Relaxed structures from a DFT study of an O vacancy near the interface of amorphous Al2O3 on amorphous InGaZn4O7

They can include metastable forms and reference structures, such as a clean host or a free molecule. Learned potentials proposed many of the starting structures, and made any amorphous part.

A reaction's end (Al52Ga11H2In11O154Zn44, charge +2), relaxed in r2SCAN:
274
Lattice="11 0 0 0 11 0 0 0 25.5228" pbc="T T T"
O 2.158 0.299 -0.001
Al 3.606 1.322 0.025
Zn 3.569 4.348 0.081
Zn 0.542 1.337 0.156
O 5.561 3.955 0.154
Zn 2.356 6.828 0.168
Al 10.629 4.599 0.333
O 8.514 7.633 0.281
Zn 5.053 8.619 0.355
Ga 6.644 0.479 0.505
In 7.338 5.711 0.512
Zn 10.527 7.893 0.47
O 6.989 9.7 0.57
O 3.169 8.775 0.753
Zn 8.591 2.34 1.367
O 2.941 5.586 1.438
O 5.963 7.152 1.423
O 3.946 1.869 1.681
O 10.406 1.606 1.8
O 7.743 4.071 2.009
O 6.875 1.385 2.1
O 10.746 4.53 2.15
In 7.688 8.447 2.126
O 0.744 7.613 2.171
In 5.686 3.19 2.279
Zn 4.391 6.524 2.403
Zn 2.3 8.859 2.547
Zn 1.307 5.752 2.575
Zn 10.655 10.927 2.717
O 9.492 9.415 2.915
Ga 3.03 0.949 3.013
O 1.635 10.667 3.001
Zn 0.32 2.778 3.154
O 4.777 4.843 3.288
O 8.496 6.83 3.257
In 8.977 4.731 3.607
Zn 10.47 7.783 3.649
O 3.701 7.915 3.613
O 6.898 9.632 3.632
Zn 6.273 0.646 3.848
O 2.132 2.404 3.8
O 4.349 10.997 3.843
O 5.516 2.516 4.355
Zn 5.202 8.96 4.393
O 1.907 5.466 4.455
Ga 8.62 10.06 4.565
O 10.218 3.341 4.716
In 3.373 3.835 4.661
O 10.272 0.174 4.765
Zn 5.669 5.681 4.798
O 0.871 8.419 4.991
Zn 1.058 10.374 5.01
O 7.516 4.962 5.147
Ga 8.069 6.948 5.149
Zn 2.559 7.311 5.113
O 9.982 6.278 5.229
O 7.67 0.473 5.349
O 6.262 7.366 5.416
Zn 4.22 0.461 5.734
O 8.848 8.603 5.715
In 0.373 4.817 5.807
Zn 9.443 1.573 5.911
O 4.623 4.617 6.091
O 2.354 0.133 6.23
In 6.453 3.232 6.164
O 5.069 9.734 6.179
O 1.829 3.556 6.675
In 10.655 7.972 6.699
O 3.277 7.679 6.868
Zn 6.623 10.81 6.865
O 5.367 1.462 6.991
Zn 1.542 1.631 7.042
O 8.223 2.486 7.156
Zn 5.373 8.121 7.184
O 0.567 6.145 7.532
Zn 2.774 9.538 7.456
O 10.724 1.436 7.604
Zn 4.677 5.151 7.941
O 0.818 9.182 7.92
H 9.221 7.687 8.131
O 6.221 4.017 8.227
Zn 2.314 6.856 8.308
O 6.7 9.697 8.422
Zn 9.736 2.853 8.534
Ga 2.018 3.829 8.531
O 5.662 6.766 8.527
Zn 4.273 1.2 8.561
Zn 0.14 10.833 8.669
Zn 7.03 2.336 8.764
O 2.603 2.118 8.895
O 3.846 10.325 8.903
O 3.136 5.135 9.127
Zn 7.181 5.535 9.063
Zn 10.411 5.62 9.053
O 8.841 4.575 9.276
In 8.243 8.749 9.35
O 0.453 3.936 9.49
H 10.98 7.926 9.581
O 9.621 10.245 9.779
O 5.749 1.41 9.93
O 2.618 7.668 10.007
O 8.615 2.125 10.094
Zn 5.689 10.319 10.088
O 10.786 7.201 10.21
O 1.213 0.026 10.329
O 7.566 7.087 10.427
Zn 5.472 7.358 10.361
In 2.898 9.675 10.688
Ga 8.635 0.46 10.862
In 2.214 1.748 11.004
Ga 8.492 3.752 11.121
Zn 3.553 5.126 11.181
O 7.332 10.237 11.21
O 6.655 3.992 11.272
Ga 1.378 7.274 11.273
O 4.836 8.924 11.273
Ga 5.478 2.523 11.367
O 3.776 3.225 11.517
Zn 0.488 4.378 11.462
Zn 10.857 10.1 11.515
O 3.594 0.368 11.778
O 9.686 5.067 11.778
O 4.976 6.196 11.919
Zn 8.868 6.984 11.857
O 1.789 5.711 12.125
O 1.263 8.884 12.092
O 0.769 2.65 12.211
O 9.738 0.46 12.316
O 9.455 8.66 12.619
Zn 6.459 5.327 12.778
O 8.492 2.752 12.861
Zn 4.771 7.886 12.99
Zn 7.791 9.621 13.015
O 5.732 1.633 13.07
Ga 10.207 2.047 13.211
Al 4.217 0.533 13.389
O 8.024 6.228 13.61
Zn 0.024 8.579 13.732
Zn 9.714 5.304 13.798
O 3.03 7.528 13.865
Zn 4.339 3.277 14.05
Ga 7.149 2.462 14.099
Al 2.059 6.05 14.104
O 6.392 8.33 14.083
Zn 1.641 2.631 14.193
O 0.253 6.661 14.226
O 3.283 1.648 14.273
O 6.188 4.09 14.312
O 2.736 4.393 14.264
O 4.268 9.97 14.298
O 10.514 3.721 14.394
O 0.242 1.253 14.458
O 7.221 10.655 14.571
O 1.258 9.627 14.839
Al 2.882 8.928 14.93
Al 7.588 7.315 14.984
Al 5.818 9.759 15.246
Al 0.373 10.982 15.579
O 7.83 1.901 15.727
O 9.093 7.793 15.818
O 9.712 10.396 15.927
Al 8.144 0.19 15.952
O 4.34 5.679 15.999
O 1.831 6.006 16.004
O 4.603 3.236 16.148
Al 10.759 3.746 16.121
Al 5.897 4.773 16.059
Al 0.182 6.708 16.066
Al 2.985 4.393 16.168
O 6.809 6.371 16.214
O 1.495 3.227 16.268
O 5.337 0.145 16.534
O 10.113 5.395 16.581
O 3.203 8.421 16.576
O 6.44 8.903 16.68
O 7.397 4.14 16.969
Al 9.731 8.955 16.967
O 0.881 0.501 17.099
Al 4.831 1.765 17.093
O 0.339 8.197 17.063
O 9.846 2.837 17.251
Al 3.497 6.481 17.395
Al 7.95 2.506 17.53
Al 8.555 5.346 17.539
Al 1.599 1.969 17.55
O 7.745 0.059 17.703
Al 6.419 7.453 17.785
Al 1.935 8.66 17.816
O 3.277 1.515 17.923
O 3.071 4.71 17.936
Al 6.098 10.251 17.965
O 6.153 2.321 18.194
O 5.014 6.553 18.418
O 7.777 6.586 18.549
O 2.405 7.191 18.609
O 9.453 9.427 18.66
O 2.225 10.026 18.849
O 1.081 2.92 18.939
O 5.969 8.817 19.05
O 8.764 1.906 19.121
Al 10.184 3.059 19.116
O 9.17 4.567 19.093
Al 8.937 0.143 19.245
O 5.087 0.125 19.316
Al 3.326 0.341 19.256
Al 2.49 4.169 19.483
Al 5.722 3.081 19.711
O 6.431 4.679 20.043
O 3.914 3.076 20.093
O 1.11 5.279 20.055
Al 8.167 5.611 20.137
Al 5.168 5.919 20.06
O 0.705 8.403 20.145
Al 9.978 8.502 20.06
O 10.665 0.24 20.265
Al 1.987 6.95 20.312
Al 1.174 10.132 20.417
O 9.311 6.99 20.458
Al 5.008 8.643 20.535
O 3.547 5.563 20.625
O 7.746 10.786 20.555
O 2.435 0.42 20.799
Al 6.096 0.327 20.854
O 10.509 3.014 20.962
O 3.278 8.333 20.955
O 5.883 2.05 21.143
O 5.826 7.159 21.165
Al 0.544 4.356 21.418
Al 10.73 1.409 21.68
O 9.498 9.17 21.655
O 5.277 9.968 21.652
Al 4.228 2.595 21.826
O 8.354 5.525 22.005
O 2.151 3.763 22.06
O 1.793 6.623 22.124
Al 9 7.278 22.18
Al 8.378 10.454 22.238
O 0.931 10.055 22.372
O 9.226 1.087 22.539
Al 3.253 5.332 22.49
Al 2.331 0.305 22.59
Al 2.931 8.075 22.717
O 3.943 1.134 22.792
O 4.664 4.055 22.783
O 6.817 0.3 22.993
O 1.048 1.603 22.968
O 10.768 4.807 22.968
Al 5.927 7.229 23.036
O 7.613 7.893 23.03
O 4.165 6.837 23.145
Al 8.939 4.553 23.309
O 10.388 7.478 23.289
O 7.529 3.353 23.366
Al 10.589 9.292 23.381
Al 5.054 10.547 23.381
Al 7.88 1.636 23.535
O 3.239 9.833 23.491
Al 0.763 6.352 23.634
Al 1.631 3.268 23.782
Al 6.002 4.177 23.914
O 8.932 9.9 23.922
O 2.28 5.109 24.108
O 6.459 5.849 24.104
O 5.735 8.845 24.09
O 1.882 7.873 24.186
Al 7.689 8.824 24.58
O 3.016 2.732 24.765
Al 2.087 9.548 25.003
O 5.04 0.386 25.093
O 0.388 3.185 25.127
O 9.023 4.732 25.097
O 0.264 9.527 25.108
O 8.003 1.465 25.262
O 0.332 6.149 25.432

A reaction's end (Al52Ga11H2In11O154Zn44, charge +2), relaxed in r2SCAN:
274
Lattice="11 0 0 0 11 0 0 0 25.5228" pbc="T T T"
O 2.165 0.299 0.01
Al 3.61 1.326 0.038
Zn 3.572 4.392 0.024
O 5.571 3.956 0.148
Zn 0.54 1.311 0.181
Al 10.628 4.574 0.317
Zn 2.248 6.924 0.331
O 8.515 7.632 0.271
Zn 5.043 8.598 0.343
Zn 10.503 7.882 0.376
Ga 6.645 0.472 0.499
In 7.332 5.69 0.507
O 6.997 9.697 0.58
O 3.18 8.809 0.778
Zn 8.62 2.291 1.385
O 2.967 5.573 1.432
O 5.973 7.145 1.389
O 3.981 1.845 1.696
O 10.42 1.549 1.842
O 7.759 4.023 2
O 6.9 1.35 2.112
O 10.769 4.503 2.133
O 0.855 7.577 2.069
In 7.703 8.446 2.121
In 5.702 3.151 2.276
Zn 4.438 6.48 2.379
Zn 1.344 5.684 2.576
Zn 2.356 8.876 2.609
Zn 10.71 10.887 2.81
Ga 3.077 0.921 3.039
O 9.543 9.344 2.986
O 1.679 10.668 3.046
Zn 0.348 2.744 3.161
O 8.378 6.777 3.211
O 4.83 4.808 3.298
Zn 10.589 7.734 3.54
In 9.012 4.72 3.556
O 3.792 7.886 3.595
O 6.972 9.576 3.701
O 2.171 2.4 3.788
O 4.431 10.948 3.817
Zn 6.371 0.585 3.853
O 5.541 2.446 4.393
O 1.959 5.447 4.444
Zn 5.231 8.955 4.436
O 10.239 3.333 4.703
In 3.396 3.823 4.66
Ga 8.682 9.975 4.656
O 10.311 0.105 4.84
Zn 5.71 5.671 4.804
O 1.025 8.422 4.826
O 10.112 6.311 4.972
O 7.576 4.955 5.147
Ga 8.102 6.93 5.098
Zn 2.664 7.265 5.076
Zn 1.13 10.378 5.172
O 7.712 0.381 5.426
O 6.303 7.352 5.449
Zn 4.378 0.559 5.676
In 0.383 4.824 5.777
O 8.893 8.503 5.867
Zn 9.467 1.533 5.957
O 4.66 4.593 6.084
O 2.521 0.297 6.173
In 6.473 3.21 6.175
O 5.044 9.723 6.242
In 10.844 7.999 6.529
H 8.943 4.72 6.648
O 1.838 3.615 6.686
O 3.297 7.665 6.843
Zn 1.566 1.666 7.031
Zn 6.662 10.736 6.95
O 5.467 1.425 7.068
O 8.232 2.475 7.161
H 9.385 5.038 7.167
Zn 5.484 8.089 7.221
Zn 2.975 9.598 7.334
O 0.868 9.515 7.448
O 0.478 6.223 7.506
O 10.753 1.515 7.604
Zn 4.659 5.104 7.944
O 6.208 3.977 8.232
Zn 2.313 6.847 8.251
Ga 2 3.848 8.548
O 5.637 6.704 8.544
O 6.769 9.538 8.459
Zn 4.261 1.217 8.569
Zn 9.732 2.89 8.56
Zn 0.143 10.851 8.621
Zn 7.01 2.284 8.753
O 2.605 2.143 8.897
O 3.872 10.332 8.92
O 3.114 5.169 9.12
Zn 7.143 5.478 9.114
Zn 10.39 5.693 9.158
O 8.822 4.572 9.348
O 0.431 3.989 9.479
In 8.235 8.812 9.736
O 9.611 10.319 9.74
O 2.381 7.745 9.899
O 5.732 1.391 9.96
O 8.582 2.128 10.086
Zn 5.645 10.301 10.069
O 1.213 0.032 10.269
O 10.415 7.232 10.281
Zn 5.447 7.308 10.364
O 7.527 7.04 10.461
In 2.859 9.645 10.681
Ga 8.627 0.506 10.896
In 2.197 1.745 11.001
Ga 8.455 3.729 11.144
Ga 1.071 7.331 11.095
Zn 3.454 5.165 11.215
O 4.801 8.887 11.241
O 7.328 10.241 11.217
O 6.621 4.002 11.273
Ga 5.442 2.542 11.369
O 3.737 3.243 11.495
Zn 0.477 4.393 11.478
Zn 10.875 10.146 11.482
O 3.544 0.342 11.785
Zn 8.999 6.908 11.81
O 9.661 4.961 11.863
O 4.93 6.185 11.93
O 1.703 5.819 12.049
O 1.204 8.882 12.065
O 0.748 2.651 12.202
O 9.755 0.466 12.312
O 9.391 8.668 12.607
Zn 6.445 5.347 12.775
O 8.433 2.675 12.854
Zn 4.732 7.881 12.99
O 5.688 1.633 13.065
Zn 7.766 9.602 13.062
Ga 10.181 2.064 13.224
Al 4.176 0.543 13.39
O 7.998 6.246 13.603
Zn 10.988 8.603 13.696
Zn 9.658 5.304 13.847
O 3.003 7.549 13.864
Zn 4.306 3.307 14.044
Al 2 6.09 14.04
Ga 7.102 2.447 14.11
O 6.354 8.344 14.084
Zn 1.615 2.646 14.18
O 2.694 4.43 14.211
O 0.198 6.682 14.209
O 3.255 1.674 14.264
O 6.166 4.094 14.306
O 4.233 9.987 14.305
O 10.46 3.706 14.4
O 0.228 1.256 14.451
O 7.188 10.672 14.576
O 1.223 9.629 14.833
Al 2.85 8.936 14.933
Al 7.56 7.324 14.976
Al 5.781 9.774 15.251
Al 0.35 10.988 15.575
O 7.797 1.906 15.74
O 9.061 7.807 15.819
O 9.687 10.409 15.93
Al 8.114 0.196 15.963
O 4.315 5.699 15.983
O 1.791 6.015 15.966
Al 0.152 6.725 16.047
O 4.578 3.256 16.137
Al 10.737 3.753 16.121
Al 2.939 4.439 16.135
Al 5.871 4.785 16.053
O 1.476 3.242 16.247
O 6.785 6.382 16.21
O 5.315 0.16 16.535
O 10.086 5.405 16.565
O 3.179 8.426 16.577
O 6.409 8.913 16.679
O 7.376 4.153 16.965
Al 9.708 8.963 16.968
O 0.868 0.515 17.09
Al 4.813 1.786 17.085
O 0.315 8.201 17.063
O 9.826 2.845 17.25
Al 3.493 6.498 17.393
Al 1.588 1.984 17.533
Al 7.93 2.522 17.53
Al 8.536 5.355 17.534
O 7.722 0.054 17.711
Al 6.406 7.461 17.782
Al 1.911 8.66 17.82
O 3.262 1.526 17.915
O 3.04 4.732 17.912
Al 6.073 10.257 17.966
O 6.136 2.334 18.19
O 5.008 6.55 18.412
O 7.767 6.597 18.546
O 2.399 7.197 18.611
O 9.441 9.433 18.662
O 2.212 10.032 18.842
O 1.067 2.935 18.92
O 5.949 8.821 19.049
O 8.748 1.91 19.117
Al 10.17 3.063 19.11
O 9.16 4.575 19.086
Al 8.921 0.147 19.244
Al 3.312 0.35 19.245
O 5.072 0.131 19.314
Al 2.481 4.18 19.462
Al 5.712 3.088 19.712
O 6.429 4.684 20.044
O 3.904 3.09 20.074
O 1.109 5.281 20.065
Al 8.162 5.618 20.136
Al 5.167 5.925 20.057
O 0.7 8.405 20.137
Al 9.973 8.509 20.059
O 10.656 0.239 20.26
Al 1.988 6.955 20.318
Al 1.17 10.134 20.412
O 9.302 6.999 20.457
Al 5 8.648 20.541
O 3.545 5.571 20.62
O 7.735 10.787 20.559
Al 6.083 0.334 20.849
O 2.428 0.429 20.791
O 10.505 3.009 20.953
O 3.273 8.337 20.965
O 5.86 2.053 21.14
O 5.828 7.165 21.159
Al 0.554 4.338 21.417
Al 10.727 1.405 21.675
O 9.504 9.173 21.661
O 5.274 9.974 21.653
Al 4.189 2.604 21.815
O 2.169 3.734 22.045
O 8.367 5.52 22.001
O 1.8 6.628 22.13
Al 9.012 7.27 22.186
Al 8.371 10.451 22.239
O 0.937 10.05 22.359
O 9.226 1.081 22.539
Al 3.258 5.328 22.486
Al 2.329 0.302 22.583
Al 2.936 8.066 22.734
O 3.933 1.136 22.789
O 4.663 4.053 22.778
O 6.816 0.301 23
O 1.045 1.596 22.961
O 10.779 4.787 22.968
Al 5.934 7.222 23.03
O 7.619 7.89 23.025
O 4.175 6.827 23.139
Al 8.947 4.543 23.302
O 10.406 7.473 23.295
O 7.535 3.345 23.357
Al 10.59 9.296 23.361
Al 5.051 10.555 23.38
Al 7.885 1.631 23.538
O 3.238 9.831 23.496
Al 0.797 6.337 23.646
Al 1.631 3.251 23.782
Al 6.008 4.169 23.902
O 8.931 9.896 23.922
O 2.267 5.081 24.086
O 6.471 5.84 24.089
O 5.742 8.845 24.089
O 1.906 7.853 24.221
Al 7.682 8.822 24.576
O 3.016 2.732 24.78
Al 2.098 9.552 25.01
O 5.043 0.391 25.09
O 0.378 3.151 25.127
O 9.021 4.725 25.091
O 0.271 9.532 25.087
O 8.006 1.461 25.267
O 0.322 6.125 25.422

A reaction's end (Al52Ga11H2In11O154Zn44, charge +2), relaxed in r2SCAN:
274
Lattice="11 0 0 0 11 0 0 0 25.5228" pbc="T T T"
O 2.15 0.29 0.007
Al 3.595 1.315 0.041
Zn 3.547 4.359 0.059
Zn 0.532 1.32 0.19
O 5.539 3.953 0.152
Zn 2.334 6.853 0.204
Al 10.62 4.587 0.308
O 8.511 7.612 0.321
Zn 10.527 7.888 0.408
Zn 5.074 8.629 0.382
Ga 6.636 0.46 0.51
In 7.306 5.674 0.475
O 6.981 9.676 0.612
O 3.19 8.775 0.756
Zn 8.584 2.309 1.375
O 2.927 5.583 1.443
O 5.994 7.12 1.475
O 3.929 1.854 1.699
O 10.397 1.61 1.843
O 7.698 4.059 1.974
O 6.855 1.394 2.099
O 10.724 4.538 2.126
O 0.788 7.638 2.114
In 7.704 8.393 2.169
In 5.619 3.181 2.299
Zn 4.377 6.511 2.408
Zn 1.285 5.763 2.571
Zn 2.337 8.897 2.555
Zn 10.743 10.966 2.836
O 9.463 9.489 2.936
Ga 3.007 0.935 3.046
O 1.651 10.654 3.016
Zn 0.34 2.814 3.152
O 4.725 4.835 3.324
O 8.736 6.853 3.43
In 8.955 4.674 3.528
O 3.694 7.894 3.639
Zn 10.513 7.896 3.554
O 6.884 9.573 3.656
Zn 6.255 0.628 3.803
O 2.128 2.428 3.788
O 4.37 10.946 3.79
O 5.414 2.467 4.388
Zn 5.14 9.005 4.417
O 1.799 5.484 4.474
Ga 8.581 10.145 4.52
O 10.223 3.416 4.701
In 3.297 3.865 4.728
O 10.258 0.173 4.832
Zn 5.606 5.718 4.817
O 7.446 4.883 5.002
O 0.729 8.307 5.01
Zn 2.492 7.312 5.117
O 7.613 0.512 5.315
Ga 8.084 6.782 5.266
Zn 0.924 10.28 5.428
O 6.338 7.338 5.497
Zn 4.309 0.616 5.645
O 8.743 8.738 5.84
Zn 9.473 1.605 5.945
In 0.309 4.85 5.903
O 9.744 6.246 5.874
O 2.472 0.282 6.143
In 6.459 3.233 6.143
O 4.617 4.63 6.11
O 5.038 9.778 6.21
H 8.163 8.965 6.592
O 1.853 3.619 6.672
O 3.306 7.73 6.816
In 10.716 7.906 6.905
Zn 6.598 10.883 6.904
O 5.404 1.496 7.03
Zn 1.608 1.684 7.051
O 8.232 2.495 7.132
Zn 5.472 8.157 7.224
Zn 3.003 9.645 7.335
O 0.853 9.568 7.425
O 10.773 1.551 7.58
O 0.721 6.129 7.642
Zn 4.727 5.138 7.972
O 6.289 4.045 8.193
H 9.303 7.814 8.159
Zn 2.477 6.86 8.296
O 6.883 9.581 8.298
Zn 9.772 2.928 8.538
Ga 2.037 3.894 8.545
O 5.679 6.769 8.539
Zn 4.295 1.242 8.6
Zn 0.184 10.914 8.645
Zn 7.063 2.369 8.768
O 2.639 2.169 8.883
O 3.954 10.336 8.911
Zn 7.246 5.557 9.06
O 3.203 5.151 9.163
Zn 10.476 5.687 9.197
O 8.893 4.588 9.274
O 0.497 3.942 9.53
In 8.372 8.752 9.536
O 9.687 10.327 9.745
O 5.795 1.406 9.933
O 2.482 7.763 9.938
Zn 5.742 10.28 10.024
O 8.634 2.134 10.069
O 1.276 0.04 10.269
O 10.553 7.165 10.399
Zn 5.55 7.33 10.395
O 7.589 7.061 10.453
In 2.933 9.673 10.694
Ga 8.678 0.487 10.859
In 2.224 1.772 10.997
Ga 8.497 3.717 11.135
O 7.397 10.199 11.139
Zn 3.534 5.154 11.233
Ga 1.199 7.329 11.162
O 4.87 8.914 11.25
O 6.666 3.986 11.262
Ga 5.491 2.52 11.374
O 3.794 3.235 11.525
Zn 0.527 4.408 11.507
Zn 10.916 10.123 11.481
O 3.594 0.378 11.777
O 9.69 4.939 11.845
Zn 9.057 6.944 11.801
O 4.997 6.193 11.936
O 1.794 5.798 12.093
O 1.287 8.91 12.093
O 0.799 2.658 12.233
O 9.8 0.475 12.285
O 9.449 8.687 12.638
Zn 6.507 5.336 12.765
O 8.464 2.668 12.856
Zn 4.77 7.883 12.989
Zn 7.793 9.602 13.013
O 5.731 1.619 13.067
Ga 10.213 2.057 13.219
Al 4.213 0.544 13.39
O 8.046 6.248 13.593
Zn 0.041 8.606 13.709
Zn 9.703 5.303 13.825
O 3.05 7.544 13.88
Zn 4.334 3.304 14.027
Ga 7.138 2.442 14.109
Al 2.052 6.081 14.06
O 6.396 8.339 14.076
Zn 1.647 2.626 14.193
O 2.726 4.416 14.24
O 0.247 6.675 14.218
O 3.295 1.664 14.282
O 6.195 4.088 14.3
O 4.269 9.981 14.295
O 10.482 3.705 14.403
O 0.243 1.253 14.466
O 7.226 10.662 14.562
Al 2.888 8.938 14.937
O 1.263 9.632 14.857
Al 7.598 7.317 14.967
Al 5.82 9.764 15.234
Al 0.371 10.985 15.588
O 7.815 1.896 15.745
O 9.085 7.794 15.832
O 9.71 10.4 15.94
Al 8.139 0.186 15.958
Al 5.897 4.777 16.046
O 4.345 5.691 15.992
O 1.835 6.023 15.991
O 4.604 3.25 16.137
Al 10.755 3.746 16.121
Al 2.977 4.418 16.145
Al 0.184 6.716 16.055
O 6.817 6.373 16.203
O 1.494 3.239 16.258
O 5.337 0.153 16.526
O 10.116 5.399 16.575
O 3.21 8.428 16.585
O 6.42 8.905 16.674
O 7.393 4.145 16.968
Al 9.729 8.954 16.973
O 0.876 0.513 17.108
Al 4.828 1.776 17.076
O 0.337 8.198 17.067
O 9.842 2.84 17.253
Al 3.495 6.493 17.383
Al 1.6 1.982 17.54
Al 7.943 2.515 17.528
Al 8.552 5.355 17.526
O 7.736 0.042 17.709
Al 6.417 7.452 17.773
Al 1.931 8.658 17.812
O 3.276 1.519 17.913
O 3.065 4.72 17.922
Al 6.085 10.246 17.955
O 6.147 2.321 18.192
O 5.011 6.558 18.414
O 7.773 6.587 18.547
O 2.403 7.193 18.609
O 9.451 9.423 18.668
O 2.214 10.024 18.847
O 1.078 2.927 18.934
O 5.971 8.817 19.05
O 8.757 1.901 19.117
Al 10.177 3.058 19.108
O 9.167 4.569 19.087
Al 8.925 0.138 19.241
Al 3.314 0.343 19.242
O 5.073 0.115 19.311
Al 2.486 4.175 19.465
Al 5.713 3.081 19.706
O 6.426 4.678 20.043
O 3.905 3.079 20.083
O 1.109 5.278 20.058
Al 8.161 5.61 20.128
Al 5.166 5.922 20.053
Al 9.972 8.501 20.068
O 0.699 8.398 20.154
O 10.657 0.232 20.27
Al 1.985 6.95 20.309
Al 1.171 10.129 20.412
O 9.299 6.991 20.466
Al 5.007 8.643 20.531
O 3.546 5.565 20.622
O 7.74 10.787 20.564
Al 6.084 0.322 20.835
O 2.433 0.42 20.794
O 10.5 3.007 20.958
O 3.278 8.333 20.957
O 5.867 2.041 21.137
O 5.827 7.159 21.166
Al 0.546 4.341 21.411
Al 10.722 1.402 21.678
O 9.491 9.165 21.671
O 5.282 9.963 21.656
Al 4.205 2.587 21.812
O 8.351 5.51 22
O 2.151 3.747 22.056
O 1.794 6.621 22.125
Al 8.997 7.261 22.19
Al 8.366 10.45 22.246
O 0.935 10.045 22.367
Al 3.25 5.325 22.482
Al 2.328 0.298 22.584
O 9.224 1.078 22.552
Al 2.929 8.069 22.717
O 3.937 1.129 22.794
O 4.65 4.041 22.774
O 6.812 0.292 23.015
O 1.044 1.594 22.961
O 10.77 4.791 22.965
Al 5.922 7.222 23.033
O 4.162 6.83 23.143
O 7.617 7.861 23.061
Al 8.939 4.53 23.293
O 10.39 7.468 23.297
O 7.519 3.336 23.372
Al 10.582 9.29 23.366
Al 5.05 10.548 23.381
Al 7.877 1.623 23.547
O 3.24 9.828 23.494
Al 0.773 6.339 23.632
Al 1.624 3.247 23.777
Al 5.983 4.153 23.904
O 8.921 9.886 23.935
O 2.272 5.093 24.101
O 6.435 5.828 24.09
O 5.742 8.837 24.105
O 1.888 7.863 24.196
Al 7.679 8.813 24.598
O 3.005 2.721 24.774
Al 2.091 9.544 25.002
O 5.031 0.376 25.104
O 0.376 3.162 25.127
O 9.014 4.724 25.079
O 0.264 9.527 25.089
O 8 1.443 25.274
O 0.329 6.136 25.425
